Relaxed structures: InAs0.25P0.75/Al0.25Ga0.75Sb on Al0.25Ga0.75Sb(001)

Each layer is strained to the substrate's lattice, and an alloy is one quasirandom cell.

Bulk InAs0.25P0.75, strained in its (001) plane (4 As, 16 In and 12 P atoms), relaxed in r2SCAN+rVV10:
32
Lattice="8.6592 0 0 0 8.6592 0 0 0 11.4301" pbc="T T T"
In 4.333 4.382 0.738
In 8.656 4.375 0.749
In 4.372 8.607 0.704
In 8.616 8.614 0.714
P 2.172 4.353 2.151
P 6.487 4.351 2.156
As 2.171 8.641 2.155
P 6.487 8.638 2.161
In 6.452 2.168 3.541
In 2.208 2.21 3.575
In 2.168 6.454 3.629
In 6.491 6.491 3.595
P 4.338 2.172 5.017
As 8.652 2.171 5.012
P 4.337 6.487 5.014
P 8.652 6.487 5.009
In 4.336 4.338 6.43
In 4.329 8.65 6.419
In 8.654 4.376 6.463
In 0.001 8.611 6.452
P 2.173 4.351 7.846
P 6.487 4.351 7.846
P 2.172 8.636 7.845
P 6.487 8.636 7.844
In 2.164 2.164 9.215
In 6.495 2.169 9.205
In 2.17 6.495 9.295
In 6.489 6.488 9.285
As 4.336 2.173 10.708
As 8.653 2.173 10.709
P 4.336 6.486 10.698
P 8.652 6.486 10.7

A superlattice of the two layers (7 Al, 6 As, 17 Ga, 24 In, 18 P and 24 Sb atoms), relaxed in r2SCAN:
96
Lattice="8.6592 0 0 0 8.6592 0 0 0 35.5344" pbc="T T T"
In 8.599 0.005 0.698
In 4.338 4.341 0.728
In 8.652 4.325 0.741
In 4.388 8.649 0.678
P 2.173 4.335 2.142
As 2.173 8.656 2.127
P 6.487 4.334 2.156
P 6.484 8.654 2.161
In 2.212 2.204 3.584
In 6.45 2.168 3.564
In 2.169 6.457 3.6
In 6.491 6.49 3.583
P 4.336 2.171 5.029
As 8.656 2.169 5.018
P 4.334 6.489 4.998
P 8.656 6.488 4.991
In 4.335 4.346 6.43
In 0.002 8.604 6.449
In 4.329 8.644 6.42
In 8.657 4.383 6.458
P 2.172 4.354 7.847
P 6.489 4.354 7.842
P 2.172 8.635 7.844
P 6.489 8.635 7.842
In 2.165 2.164 9.216
In 6.496 2.17 9.205
In 2.17 6.496 9.295
In 6.49 6.489 9.283
As 4.336 2.172 10.71
As 8.654 2.172 10.712
P 4.336 6.489 10.696
P 8.653 6.489 10.7
In 4.371 8.605 12.14
In 4.332 4.386 12.167
In 8.657 4.379 12.178
In 8.616 8.612 12.15
P 2.173 4.357 13.583
P 6.487 4.355 13.583
As 2.17 8.639 13.598
P 6.488 8.636 13.595
In 2.208 2.217 15.008
In 6.453 2.173 14.965
In 6.486 6.488 15.031
In 2.173 6.45 15.073
P 4.343 2.174 16.453
As 8.646 2.178 16.458
P 4.343 6.486 16.478
P 8.647 6.48 16.47
Ga 4.337 0.002 17.682
Ga 4.346 4.328 17.687
Ga 8.643 4.381 17.734
Al 8.656 8.603 17.666
Sb 2.177 4.335 19.207
Sb 6.482 4.335 19.246
Sb 2.168 8.653 19.195
Sb 6.493 8.655 19.214
Al 2.165 2.16 20.73
Ga 6.492 2.155 20.745
Al 2.178 6.499 20.743
Ga 6.476 6.506 20.753
Sb 4.334 2.161 22.276
Sb 8.653 2.162 22.274
Sb 4.336 6.497 22.293
Sb 8.648 6.497 22.266
Ga 4.336 0.001 23.812
Ga 4.337 4.328 23.801
Ga 8.651 4.333 23.795
Ga 8.651 8.655 23.801
Sb 6.496 0 25.338
Sb 2.166 4.336 25.315
Sb 6.493 4.328 25.331
Sb 2.162 8.652 25.322
Ga 2.166 6.491 26.85
Al 2.163 2.167 26.854
Ga 6.491 2.168 26.86
Ga 6.492 6.49 26.857
Sb 4.336 2.163 28.392
Sb 8.65 2.17 28.384
Sb 0 6.488 28.376
Sb 4.329 6.495 28.384
Al 8.654 -0.001 29.918
Ga 0.001 4.331 29.908
Ga 4.328 4.332 29.911
Ga 4.337 8.656 29.921
Sb 2.171 0.001 31.446
Sb 2.163 4.329 31.438
Sb 6.496 4.332 31.428
Sb 6.489 8.656 31.463
Al 2.167 2.166 32.991
Ga 6.49 2.182 32.972
Al 2.161 6.493 32.988
Ga 6.499 6.476 32.974
Sb 4.345 2.181 34.502
Sb 8.642 2.177 34.497
Sb 4.345 6.479 34.485
Sb 8.644 6.482 34.507
